Relaxed point defects in TiNb2O6 (P321)

Each is one defect in a periodic cell, named by the atoms that it adds and removes. Nearby atoms may have rearranged, and its site needn't be the most stable one. Unless it was free, the lattice is the bulk crystal's, which may come from another functional.

One O vacancy (Nb18O53Ti9, net moment 13.8 μB), relaxed in r2SCAN:
80
Lattice="8.6746 0 -4.6524 -4.3373 7.5125 -4.6524 4.3373 7.5125 4.6524" pbc="T T T"
O 7.292 4.109 -5.901
O 1.419 9.044 -5.856
O 7.143 9.206 -5.922
O 5.761 11.733 -5.882
O 4.397 4.201 -5.848
O 5.736 6.588 -5.752
O -0.074 6.658 -5.842
O 4.377 9.13 -5.751
O 2.823 6.663 -5.681
Nb 5.951 4.729 -4.697
Ti 4.357 7.542 -4.683
Nb 5.911 10.219 -4.694
Nb 1.209 7.472 -4.648
O 7.182 0.778 -3.588
O 4.365 5.805 -3.639
O 2.872 8.258 -3.588
O -2.928 8.376 -3.602
O 5.698 8.357 -3.602
O 8.679 13.333 -3.576
O 5.753 3.246 -3.49
O 7.038 5.809 -3.456
O 4.388 10.785 -3.498
O 7.233 10.867 -3.457
O 8.696 3.302 -3.434
O 2.916 3.411 -3.406
O -1.537 5.795 -3.444
O -0.078 8.304 -3.423
O 8.582 8.355 -3.395
O 5.783 13.402 -3.398
O 1.471 5.893 -3.342
O 1.481 10.707 -3.334
Nb 7.292 2.307 -2.353
Ti 0.042 5.082 -2.374
Nb 3.001 9.852 -2.376
Ti 0.017 10.089 -2.373
Ti 4.257 12.506 -2.385
Ti 4.304 2.389 -2.318
Ti 8.506 5.066 -2.292
Nb -1.672 7.475 -2.339
Ti 8.64 9.989 -2.27
Nb 7.337 12.653 -2.319
Nb 3.229 5.313 -2.197
Nb 6.807 7.362 -2.128
O 7.201 3.997 -1.29
O 2.745 1.699 -1.219
O 4.407 4.074 -1.244
O 1.546 4.279 -1.209
O -0.101 6.685 -1.163
O 8.542 6.744 -1.159
O 1.386 9.114 -1.227
O 10.138 9.107 -1.198
O 7.145 9.217 -1.194
O 2.911 11.625 -1.183
O -0.01 11.737 -1.212
O 5.804 11.7 -1.244
O 0.011 1.661 -1.058
O 11.522 6.687 -1.078
O 4.351 9.228 -1.084
O 1.405 14.105 -1.073
O 2.748 6.784 -1.045
Nb 5.86 5.178 -0.268
Ti 4.42 7.433 -0.185
Nb 1.489 2.754 -0.049
Nb 9.922 7.447 -0.022
Nb 1.125 7.582 0.044
Nb 1.545 12.293 -0.022
Ti 0.025 15.011 -0.013
Nb 5.92 10.225 0.061
O 4.339 5.794 1.02
O 5.734 8.432 1.023
O 2.829 8.309 1.067
O 2.878 3.369 1.188
O 7.167 5.727 1.177
O 8.625 8.269 1.206
O 1.347 5.914 1.293
O 1.444 10.795 1.253
O 4.388 10.83 1.272
Nb 2.992 5.177 2.252
Nb 7.017 7.506 2.303
Nb 2.959 9.758 2.257
